Relaxed structures from a DFT study of Ni on Rh's site at the 1/2⟨110⟩ edge dislocation in Rh (Fm-3m)

They can include metastable forms and reference structures, such as a clean host or a free molecule. Learned potentials proposed many of the starting structures, and made any amorphous part.

The defect in the dipole's cell (NiRh743), relaxed in PBEsol with the first 502 atoms held:
744
Lattice="41.6992 0 0 0.0692 26.1953 2.3156 0 0 9.2623" pbc="T T T"
Rh 16.78 1.034 0.742
Rh 36.153 1.019 0.745
Rh 14 1.176 0.719
Rh 38.925 1.153 0.724
Rh 0.006 1.285 0.7
Rh 11.214 1.309 0.691
Rh 2.791 1.379 0.671
Rh 5.601 1.407 0.656
Rh 8.422 1.389 0.664
Rh 22.491 7.32 0.716
Rh 25.157 7.276 0.715
Rh 27.825 7.275 0.715
Rh 30.493 7.317 0.715
Rh 19.832 7.403 0.717
Rh 33.156 7.396 0.716
Rh 17.188 7.516 0.725
Rh 35.806 7.503 0.72
Rh 38.43 7.634 0.739
Rh 22.314 0.795 0.788
Rh 19.55 0.901 0.766
Rh 14.578 7.658 0.751
Rh 12.017 7.824 0.811
Rh 41.007 7.792 0.788
Rh 1.848 7.905 0.868
Rh 4.384 7.889 0.949
Rh 9.481 7.899 0.9
Rh 6.939 7.875 0.963
Rh 7.033 3.547 1.344
Rh 12.718 3.399 1.441
Rh 1.308 3.503 1.411
Rh 9.903 3.521 1.391
Rh 4.162 3.551 1.354
Rh 23.738 2.932 1.529
Rh 26.478 2.904 1.532
Rh 29.216 2.93 1.529
Rh 20.998 3.008 1.517
Rh 31.953 3.004 1.519
Rh 18.252 3.119 1.499
Rh 34.696 3.109 1.502
Rh 37.447 3.234 1.481
Rh 15.493 3.253 1.474
Rh 40.213 3.371 1.452
Rh 21.224 9.548 1.485
Rh 18.597 9.649 1.496
Rh 15.987 9.783 1.515
Rh 37.022 9.764 1.509
Rh 13.395 9.936 1.548
Rh 39.62 9.91 1.537
Rh 16.181 16.405 1.539
Rh 0.509 10.043 1.577
Rh 3.093 10.103 1.615
Rh 5.663 10.103 1.632
Rh 8.229 10.099 1.623
Rh 10.809 10.058 1.59
Rh 13.569 16.535 1.557
Rh 0.388 16.619 1.567
Rh 10.941 16.633 1.568
Rh 3.026 16.684 1.574
Rh 5.665 16.708 1.577
Rh 8.304 16.691 1.575
Rh 5.607 5.671 1.94
Rh 2.731 5.662 2.002
Rh 8.459 5.662 1.965
Rh 11.401 5.601 2.108
Rh 16.992 5.339 2.244
Rh 35.967 5.327 2.25
Rh 14.24 5.472 2.208
Rh 38.702 5.452 2.223
Rh 41.498 5.583 2.156
Rh 7.062 25.436 2.25
Rh 22.426 5.138 2.272
Rh 25.132 5.09 2.277
Rh 27.836 5.09 2.277
Rh 30.541 5.136 2.273
Rh 19.714 5.225 2.262
Rh 33.25 5.219 2.264
Rh 19.958 11.789 2.258
Rh 17.351 11.916 2.278
Rh 38.263 12.043 2.299
Rh 14.754 12.065 2.305
Rh 12.157 12.201 2.336
Rh 40.862 12.181 2.328
Rh 17.592 18.531 2.305
Rh 14.976 18.669 2.328
Rh 1.667 18.846 2.336
Rh 12.33 18.779 2.334
Rh 40.704 18.763 2.335
Rh 4.334 18.893 2.336
Rh 7.002 18.897 2.336
Rh 9.669 18.858 2.336
Rh 18.145 25.012 2.33
Rh 37.693 25.135 2.309
Rh 15.367 25.154 2.306
Rh 12.598 25.284 2.283
Rh 40.458 25.262 2.287
Rh 1.52 25.368 2.266
Rh 4.286 25.429 2.251
Rh 9.834 25.385 2.261
Rh 1.765 12.274 2.36
Rh 4.365 12.309 2.383
Rh 6.959 12.308 2.386
Rh 9.555 12.281 2.368
Rh 15.391 1.105 3.046
Rh 37.538 1.086 3.05
Rh 12.607 1.247 3.021
Rh 40.314 1.221 3.028
Rh 1.398 1.339 3
Rh 4.191 1.401 2.976
Rh 7.014 1.404 2.972
Rh 9.82 1.358 2.991
Rh 23.824 7.293 3.031
Rh 26.491 7.27 3.03
Rh 29.16 7.291 3.031
Rh 21.16 7.357 3.032
Rh 31.826 7.352 3.031
Rh 34.484 7.447 3.033
Rh 18.507 7.456 3.035
Rh 15.878 7.583 3.05
Rh 37.122 7.566 3.042
Rh 20.932 0.843 3.093
Rh 18.166 0.966 3.069
Rh 13.291 7.742 3.093
Rh 39.725 7.71 3.074
Rh 0.58 7.864 3.14
Rh 18.713 14.05 3.051
Rh 16.117 14.2 3.079
Rh 13.514 14.338 3.102
Rh 39.507 14.319 3.099
Rh 0.423 14.427 3.116
Rh 10.9 14.44 3.12
Rh 3.044 14.491 3.131
Rh 5.663 14.512 3.139
Rh 8.281 14.496 3.134
Rh 16.527 20.783 3.133
Rh 13.798 20.905 3.111
Rh 0.26 20.987 3.099
Rh 11.084 21.003 3.098
Rh 2.967 21.057 3.092
Rh 5.671 21.086 3.089
Rh 8.376 21.067 3.091
Rh 3.115 7.908 3.229
Rh 10.748 7.88 3.169
Rh 5.66 7.875 3.282
Rh 8.213 7.888 3.255
Rh 2.727 3.541 3.696
Rh 5.598 3.55 3.658
Rh 8.47 3.543 3.677
Rh 11.318 3.47 3.736
Rh 25.108 2.911 3.847
Rh 27.847 2.91 3.847
Rh 22.369 2.965 3.84
Rh 30.584 2.962 3.841
Rh 19.627 3.06 3.824
Rh 33.324 3.054 3.827
Rh 16.875 3.184 3.803
Rh 36.07 3.17 3.808
Rh 14.108 3.325 3.774
Rh 38.828 3.302 3.783
Rh 41.604 3.441 3.75
Rh 22.541 9.511 3.796
Rh 19.909 9.594 3.805
Rh 17.29 9.713 3.82
Rh 35.717 9.698 3.815
Rh 38.323 9.835 3.837
Rh 14.689 9.859 3.846
Rh 17.48 16.331 3.841
Rh 1.567 23.199 3.843
Rh 9.782 23.215 3.841
Rh 4.304 23.256 3.836
Rh 7.043 23.263 3.835
Rh 12.102 10.006 3.884
Rh 40.914 9.983 3.872
Rh 1.802 10.084 3.913
Rh 4.38 10.106 3.942
Rh 6.945 10.101 3.946
Rh 9.517 10.087 3.924
Rh 14.877 16.474 3.865
Rh 12.256 16.589 3.879
Rh 40.77 16.573 3.879
Rh 1.706 16.656 3.886
Rh 4.346 16.701 3.892
Rh 6.985 16.704 3.892
Rh 9.623 16.667 3.887
Rh 18.038 22.864 3.904
Rh 15.274 23.003 3.876
Rh 12.524 23.124 3.856
Rh 40.526 23.104 3.858
Rh 9.921 5.642 4.338
Rh 4.181 5.672 4.271
Rh 7.027 5.668 4.258
Rh 1.252 5.631 4.398
Rh 15.623 5.404 4.545
Rh 12.839 5.542 4.488
Rh 40.089 5.519 4.515
Rh 23.779 5.109 4.591
Rh 26.484 5.084 4.593
Rh 29.188 5.107 4.591
Rh 21.071 5.178 4.583
Rh 31.895 5.173 4.585
Rh 18.355 5.279 4.57
Rh 34.607 5.27 4.573
Rh 37.33 5.388 4.554
Rh 18.653 11.848 4.583
Rh 16.052 11.989 4.606
Rh 13.456 12.138 4.636
Rh 39.562 12.115 4.629
Rh 16.289 18.604 4.635
Rh 13.655 18.728 4.648
Rh 16.755 25.083 4.633
Rh 13.981 25.221 4.61
Rh 39.076 25.2 4.614
Rh 0.14 25.319 4.592
Rh 11.216 25.34 4.587
Rh 2.901 25.405 4.573
Rh 5.673 25.44 4.565
Rh 8.449 25.417 4.569
Rh 0.464 12.235 4.659
Rh 10.856 12.248 4.668
Rh 3.066 12.298 4.689
Rh 5.662 12.311 4.703
Rh 8.256 12.3 4.695
Rh 0.334 18.808 4.651
Rh 11.001 18.823 4.651
Rh 3 18.874 4.652
Rh 5.669 18.9 4.652
Rh 8.336 18.883 4.652
Rh 19.538 24.941 4.658
Rh 0.006 1.285 5.331
Rh 11.214 1.309 5.322
Rh 2.791 1.379 5.302
Rh 5.601 1.407 5.287
Rh 8.422 1.389 5.295
Rh 22.491 7.32 5.347
Rh 25.157 7.276 5.346
Rh 27.825 7.275 5.346
Rh 30.493 7.317 5.347
Rh 19.832 7.403 5.348
Rh 33.156 7.396 5.347
Rh 22.314 0.795 5.419
Rh 19.55 0.901 5.397
Rh 16.78 1.034 5.373
Rh 36.153 1.019 5.376
Rh 14 1.176 5.35
Rh 38.925 1.153 5.355
Rh 17.188 7.516 5.356
Rh 35.806 7.503 5.351
Rh 38.43 7.634 5.37
Rh 14.578 7.658 5.382
Rh 12.017 7.824 5.443
Rh 41.007 7.792 5.419
Rh 17.415 14.124 5.381
Rh 14.817 14.272 5.407
Rh 12.208 14.394 5.427
Rh 40.813 14.378 5.423
Rh 1.733 14.465 5.44
Rh 9.59 14.474 5.443
Rh 15.16 20.847 5.436
Rh 40.603 20.94 5.42
Rh 1.614 21.026 5.41
Rh 9.729 21.04 5.409
Rh 12.44 20.958 5.419
Rh 4.32 21.077 5.406
Rh 7.023 21.083 5.405
Rh 1.848 7.905 5.5
Rh 9.481 7.899 5.531
Rh 4.354 14.506 5.452
Rh 6.972 14.509 5.454
Rh 17.906 20.715 5.468
Rh 4.384 7.889 5.58
Rh 6.939 7.875 5.594
Rh 1.308 3.503 6.042
Rh 7.033 3.547 5.975
Rh 9.903 3.521 6.022
Rh 4.162 3.551 5.985
Rh 20.998 3.008 6.148
Rh 18.252 3.119 6.13
Rh 34.696 3.109 6.133
Rh 37.447 3.234 6.112
Rh 15.493 3.252 6.105
Rh 12.718 3.399 6.072
Rh 40.213 3.371 6.083
Rh 21.224 9.548 6.116
Rh 18.597 9.649 6.127
Rh 15.987 9.783 6.147
Rh 37.022 9.764 6.14
Rh 5.673 23.266 6.15
Rh 23.738 2.932 6.16
Rh 26.478 2.904 6.163
Rh 29.216 2.93 6.161
Rh 31.953 3.004 6.15
Rh 13.395 9.936 6.179
Rh 39.62 9.91 6.169
Rh 0.509 10.043 6.208
Rh 3.093 10.103 6.246
Rh 10.809 10.058 6.221
Rh 16.181 16.405 6.17
Rh 13.569 16.535 6.188
Rh 0.388 16.619 6.198
Rh 10.941 16.633 6.199
Rh 3.026 16.684 6.205
Rh 5.665 16.708 6.208
Rh 8.304 16.691 6.206
Rh 16.654 22.935 6.205
Rh 39.153 23.047 6.183
Rh 13.897 23.066 6.181
Rh 0.198 23.155 6.166
Rh 2.935 23.233 6.154
Rh 8.413 23.245 6.153
Rh 11.152 23.174 6.163
Rh 5.663 10.103 6.263
Rh 8.229 10.099 6.254
Rh 2.731 5.662 6.633
Rh 5.607 5.671 6.571
Rh 8.459 5.662 6.597
Rh 11.401 5.601 6.739
Rh 14.24 5.472 6.839
Rh 41.498 5.583 6.787
Rh 22.426 5.138 6.903
Rh 25.132 5.09 6.908
Rh 27.836 5.09 6.908
Rh 30.541 5.136 6.904
Rh 19.714 5.225 6.893
Rh 33.25 5.219 6.895
Rh 16.992 5.339 6.875
Rh 35.967 5.327 6.881
Rh 38.702 5.452 6.854
Rh 19.958 11.789 6.889
Rh 17.351 11.916 6.909
Rh 38.263 12.043 6.93
Rh 14.754 12.065 6.936
Rh 17.592 18.531 6.936
Rh 37.693 25.135 6.94
Rh 15.367 25.154 6.937
Rh 12.598 25.284 6.914
Rh 40.458 25.262 6.919
Rh 1.52 25.368 6.897
Rh 4.286 25.429 6.883
Rh 7.062 25.436 6.881
Rh 9.834 25.385 6.892
Rh 12.157 12.201 6.967
Rh 40.862 12.181 6.959
Rh 1.765 12.274 6.991
Rh 4.365 12.309 7.014
Rh 6.959 12.308 7.017
Rh 9.555 12.281 6.999
Rh 14.976 18.669 6.959
Rh 1.667 18.846 6.967
Rh 12.33 18.779 6.965
Rh 40.704 18.763 6.967
Rh 4.334 18.893 6.967
Rh 7.002 18.897 6.967
Rh 9.669 18.858 6.967
Rh 18.145 25.012 6.961
Rh 1.398 1.339 7.631
Rh 4.191 1.401 7.607
Rh 7.014 1.404 7.603
Rh 9.82 1.358 7.622
Rh 20.932 0.843 7.724
Rh 18.166 0.966 7.7
Rh 15.391 1.105 7.677
Rh 37.538 1.086 7.681
Rh 12.607 1.247 7.652
Rh 40.314 1.221 7.659
Rh 23.824 7.293 7.662
Rh 26.491 7.27 7.661
Rh 29.16 7.291 7.662
Rh 21.16 7.357 7.663
Rh 31.826 7.352 7.662
Rh 34.484 7.447 7.663
Rh 18.507 7.456 7.666
Rh 15.878 7.583 7.681
Rh 37.122 7.566 7.673
Rh 13.291 7.742 7.723
Rh 39.725 7.71 7.705
Rh 18.713 14.05 7.682
Rh 16.117 14.2 7.711
Rh 13.514 14.338 7.733
Rh 39.507 14.319 7.73
Rh 0.423 14.427 7.747
Rh 13.798 20.905 7.742
Rh 0.26 20.987 7.73
Rh 11.084 21.003 7.729
Rh 2.967 21.057 7.723
Rh 5.671 21.086 7.721
Rh 8.376 21.067 7.722
Rh 0.58 7.864 7.771
Rh 10.748 7.88 7.8
Rh 10.9 14.44 7.751
Rh 3.044 14.491 7.762
Rh 5.663 14.512 7.77
Rh 8.281 14.496 7.765
Rh 16.527 20.783 7.764
Rh 3.115 7.909 7.86
Rh 5.66 7.875 7.913
Rh 8.213 7.888 7.885
Rh 2.727 3.541 8.327
Rh 5.598 3.55 8.288
Rh 8.47 3.543 8.308
Rh 16.874 3.183 8.434
Rh 36.07 3.17 8.439
Rh 14.108 3.325 8.405
Rh 38.828 3.302 8.414
Rh 41.604 3.441 8.381
Rh 11.318 3.469 8.366
Rh 22.541 9.511 8.427
Rh 19.909 9.594 8.436
Rh 35.717 9.698 8.446
Rh 25.108 2.911 8.478
Rh 27.847 2.91 8.478
Rh 22.369 2.965 8.471
Rh 30.584 2.962 8.472
Rh 19.627 3.06 8.455
Rh 33.324 3.054 8.457
Rh 17.29 9.713 8.451
Rh 38.323 9.835 8.468
Rh 14.689 9.859 8.477
Rh 12.102 10.006 8.515
Rh 40.914 9.983 8.503
Rh 1.802 10.084 8.544
Rh 17.48 16.331 8.471
Rh 14.877 16.474 8.496
Rh 12.256 16.589 8.51
Rh 40.77 16.573 8.51
Rh 1.706 16.656 8.517
Rh 4.346 16.701 8.523
Rh 6.985 16.704 8.523
Rh 9.623 16.667 8.518
Rh 18.038 22.864 8.535
Rh 15.274 23.003 8.507
Rh 12.524 23.124 8.487
Rh 40.526 23.104 8.489
Rh 1.567 23.199 8.474
Rh 9.782 23.215 8.472
Rh 4.304 23.256 8.467
Rh 7.043 23.263 8.466
Rh 4.38 10.106 8.573
Rh 6.945 10.101 8.577
Rh 9.517 10.087 8.555
Rh 4.181 5.672 8.902
Rh 7.027 5.668 8.889
Rh 1.251 5.631 9.029
Rh 9.921 5.642 8.969
Rh 12.839 5.542 9.119
Rh 40.089 5.519 9.145
Rh 23.779 5.109 9.221
Rh 26.484 5.084 9.224
Rh 29.188 5.107 9.222
Rh 21.071 5.178 9.214
Rh 31.895 5.173 9.216
Rh 18.355 5.279 9.201
Rh 34.607 5.27 9.204
Rh 15.623 5.404 9.176
Rh 37.33 5.388 9.185
Rh 18.653 11.848 9.214
Rh 16.052 11.989 9.237
Rh 13.981 25.221 9.241
Rh 39.076 25.2 9.245
Rh 0.14 25.319 9.223
Rh 11.216 25.34 9.218
Rh 2.901 25.405 9.204
Rh 5.673 25.44 9.196
Rh 8.449 25.417 9.2
Rh 13.456 12.138 9.266
Rh 39.562 12.115 9.259
Rh 0.464 12.235 9.29
Rh 10.856 12.248 9.299
Rh 3.066 12.298 9.32
Rh 5.662 12.311 9.334
Rh 8.256 12.3 9.326
Rh 16.289 18.604 9.266
Rh 13.655 18.728 9.279
Rh 0.334 18.808 9.282
Rh 11.001 18.823 9.282
Rh 3 18.874 9.282
Rh 5.669 18.9 9.283
Rh 8.336 18.883 9.282
Rh 19.538 24.941 9.289
Rh 16.755 25.083 9.264
Rh 17.415 14.124 10.012
Rh 14.817 14.272 10.038
Rh 1.614 21.026 10.041
Rh 9.729 21.04 10.04
Rh 12.44 20.958 10.05
Rh 4.32 21.078 10.036
Rh 7.023 21.083 10.036
Rh 12.208 14.394 10.057
Rh 40.813 14.378 10.054
Rh 1.733 14.465 10.071
Rh 4.354 14.506 10.083
Rh 6.972 14.509 10.085
Rh 9.59 14.474 10.074
Rh 17.906 20.715 10.099
Rh 15.16 20.847 10.066
Rh 40.603 20.94 10.051
Rh 16.654 22.935 10.836
Rh 39.153 23.047 10.813
Rh 13.897 23.066 10.812
Rh 0.198 23.155 10.796
Rh 2.935 23.233 10.785
Rh 8.413 23.245 10.784
Rh 11.152 23.174 10.794
Rh 5.673 23.266 10.781
Rh 25.09 0.733 0.798
Rh 27.863 0.734 0.799
Rh 30.629 0.792 0.785
Rh 33.388 0.894 0.765
Rh 23.947 16.076 1.43
Rh 29.079 16.062 1.435
Rh 23.859 9.484 1.477
Rh 26.498 9.462 1.474
Rh 29.138 9.48 1.477
Rh 31.777 9.541 1.484
Rh 34.407 9.639 1.493
Rh 21.364 16.125 1.466
Rh 31.655 16.115 1.476
Rh 34.241 16.25 1.516
Rh 18.777 16.254 1.507
Rh 36.839 16.393 1.544
Rh 39.455 16.519 1.558
Rh 25.247 18.294 2.089
Rh 27.806 18.288 2.065
Rh 22.575 11.705 2.241
Rh 25.194 11.663 2.229
Rh 27.811 11.659 2.23
Rh 30.433 11.695 2.244
Rh 30.32 18.234 2.199
Rh 22.701 18.273 2.161
Rh 20.163 18.366 2.247
Rh 33.052 11.78 2.259
Rh 35.662 11.903 2.278
Rh 32.848 18.366 2.272
Rh 35.426 18.522 2.317
Rh 38.051 18.653 2.332
Rh 32.139 24.869 2.349
Rh 34.922 25.002 2.328
Rh 23.726 24.784 2.381
Rh 26.552 24.752 2.389
Rh 29.357 24.78 2.378
Rh 20.933 24.875 2.355
Rh 21.312 13.933 3.018
Rh 23.913 13.875 2.99
Rh 26.506 13.858 2.98
Rh 29.101 13.865 2.994
Rh 31.703 13.923 3.025
Rh 26.475 0.727 3.116
Rh 23.701 0.757 3.11
Rh 29.247 0.756 3.11
Rh 32.009 0.84 3.091
Rh 34.77 0.955 3.07
Rh 34.303 14.043 3.055
Rh 36.902 14.185 3.08
Rh 36.523 20.768 3.129
Rh 39.246 20.887 3.11
Rh 19.303 20.646 3.181
Rh 33.762 20.637 3.167
Rh 22.202 20.537 3.32
Rh 30.887 20.524 3.282
Rh 25.115 20.503 3.414
Rh 27.982 20.488 3.401
Rh 25.228 16.069 3.737
Rh 27.79 16.061 3.74
Rh 25.179 9.468 3.791
Rh 27.818 9.466 3.791
Rh 30.458 9.506 3.797
Rh 33.094 9.586 3.804
Rh 22.655 16.089 3.762
Rh 30.364 16.072 3.776
Rh 20.069 16.181 3.803
Rh 32.948 16.176 3.815
Rh 35.538 16.322 3.848
Rh 38.145 16.458 3.868
Rh 20.826 22.718 3.939
Rh 32.243 22.714 3.93
Rh 35.021 22.854 3.9
Rh 37.78 22.986 3.876
Rh 23.668 22.628 3.995
Rh 26.554 22.611 4.015
Rh 29.419 22.619 3.986
Rh 23.966 18.279 4.431
Rh 26.519 18.298 4.39
Rh 26.502 11.657 4.544
Rh 29.053 18.248 4.456
Rh 21.43 18.301 4.523
Rh 21.266 11.741 4.565
Rh 23.885 11.679 4.55
Rh 29.121 11.676 4.55
Rh 31.743 11.733 4.567
Rh 34.358 11.839 4.585
Rh 36.962 11.973 4.604
Rh 31.574 18.296 4.556
Rh 34.131 18.448 4.614
Rh 18.883 18.45 4.596
Rh 36.735 18.591 4.642
Rh 36.309 25.07 4.634
Rh 39.374 18.711 4.651
Rh 22.328 24.822 4.685
Rh 25.135 24.762 4.703
Rh 27.956 24.76 4.705
Rh 30.751 24.82 4.68
Rh 33.531 24.935 4.653
Rh 22.613 13.897 5.318
Rh 25.21 13.864 5.298
Rh 27.801 13.856 5.3
Rh 30.401 13.886 5.326
Rh 25.087 0.735 5.43
Rh 27.863 0.735 5.43
Rh 30.629 0.792 5.417
Rh 33.389 0.895 5.396
Rh 20.012 13.985 5.35
Rh 33.002 13.98 5.356
Rh 35.601 14.116 5.384
Rh 38.203 14.255 5.406
Rh 37.886 20.829 5.435
Rh 32.354 20.578 5.525
Rh 35.15 20.705 5.46
Rh 20.728 20.583 5.552
Rh 23.68 20.511 5.704
Rh 26.543 20.497 5.735
Rh 29.418 20.496 5.679
Rh 23.86 9.485 6.109
Rh 26.498 9.463 6.106
Rh 29.138 9.481 6.109
Rh 31.777 9.542 6.116
Rh 34.407 9.64 6.124
Rh 21.363 16.125 6.097
Rh 23.944 16.075 6.063
Rh 26.508 16.066 6.053
Rh 29.074 16.06 6.072
Rh 31.652 16.12 6.114
Rh 18.776 16.254 6.138
Rh 34.238 16.251 6.151
Rh 36.838 16.393 6.175
Rh 39.455 16.519 6.19
Rh 19.428 22.79 6.235
Rh 33.636 22.787 6.23
Rh 36.402 22.922 6.203
Rh 25.11 22.619 6.33
Rh 27.984 22.608 6.328
Rh 22.238 22.658 6.28
Rh 30.841 22.655 6.269
Rh 25.24 18.296 6.718
Rh 27.786 18.275 6.73
Rh 22.698 18.275 6.792
Rh 22.576 11.706 6.873
Rh 25.196 11.669 6.862
Rh 27.812 11.66 6.861
Rh 30.432 11.695 6.875
Rh 33.05 11.787 6.892
Rh 35.661 11.905 6.909
Rh 30.292 18.253 6.852
Rh 20.161 18.366 6.879
Rh 32.836 18.373 6.903
Rh 35.422 18.523 6.947
Rh 38.049 18.653 6.964
Rh 23.726 24.784 7.012
Rh 26.547 24.758 7.023
Rh 29.358 24.781 7.009
Rh 20.933 24.876 6.986
Rh 32.142 24.873 6.983
Rh 34.922 25.003 6.959
Rh 21.313 13.934 7.649
Rh 23.913 13.877 7.622
Rh 26.508 13.863 7.614
Rh 29.1 13.866 7.627
Rh 26.477 0.726 7.747
Rh 23.702 0.757 7.741
Rh 29.247 0.756 7.741
Rh 32.008 0.839 7.722
Rh 34.771 0.956 7.702
Rh 31.701 13.928 7.657
Rh 34.301 14.047 7.687
Rh 36.901 14.186 7.711
Rh 39.246 20.886 7.742
Rh 19.303 20.646 7.813
Rh 33.763 20.64 7.798
Rh 36.522 20.768 7.761
Rh 30.904 20.528 7.909
Rh 22.204 20.538 7.952
Rh 25.127 20.501 8.047
Rh 27.988 20.475 8.048
Rh 25.179 9.469 8.422
Rh 27.818 9.466 8.422
Rh 30.458 9.505 8.427
Rh 33.094 9.587 8.434
Rh 22.657 16.091 8.394
Rh 25.233 16.076 8.369
Rh 27.801 16.073 8.374
Rh 30.357 16.073 8.41
Rh 20.071 16.182 8.434
Rh 32.94 16.185 8.447
Rh 35.535 16.324 8.479
Rh 38.143 16.459 8.5
Rh 35.021 22.855 8.531
Rh 37.78 22.986 8.507
Rh 23.671 22.627 8.625
Rh 26.554 22.613 8.649
Rh 29.424 22.611 8.614
Rh 20.826 22.718 8.57
Rh 32.245 22.719 8.564
Rh 26.551 18.295 9.03
Ni 29.04 18.225 9.086
Rh 23.98 18.281 9.062
Rh 21.266 11.741 9.196
Rh 23.885 11.68 9.181
Rh 26.503 11.657 9.175
Rh 29.122 11.674 9.183
Rh 31.743 11.732 9.199
Rh 34.359 11.838 9.215
Rh 36.963 11.973 9.235
Rh 21.438 18.303 9.153
Rh 31.524 18.304 9.184
Rh 18.885 18.451 9.227
Rh 34.109 18.451 9.244
Rh 36.723 18.591 9.274
Rh 39.372 18.711 9.281
Rh 22.329 24.822 9.316
Rh 25.136 24.762 9.335
Rh 27.96 24.76 9.333
Rh 30.75 24.818 9.312
Rh 33.533 24.937 9.286
Rh 36.309 25.07 9.265
Rh 22.614 13.898 9.949
Rh 25.211 13.864 9.929
Rh 27.803 13.858 9.931
Rh 30.401 13.886 9.955
Rh 20.012 13.985 9.981
Rh 33.003 13.978 9.986
Rh 35.601 14.115 10.015
Rh 38.203 14.255 10.037
Rh 35.148 20.704 10.091
Rh 37.886 20.828 10.065
Rh 20.728 20.582 10.183
Rh 32.355 20.574 10.157
Rh 29.44 20.444 10.27
Rh 23.679 20.51 10.334
Rh 26.543 20.496 10.367
Rh 26.515 16.068 10.681
Rh 36.402 22.921 10.834
Rh 28.004 22.599 10.949
Rh 30.83 22.644 10.901
Rh 22.238 22.658 10.911
Rh 19.428 22.79 10.866
Rh 33.636 22.785 10.862
Rh 25.109 22.618 10.961
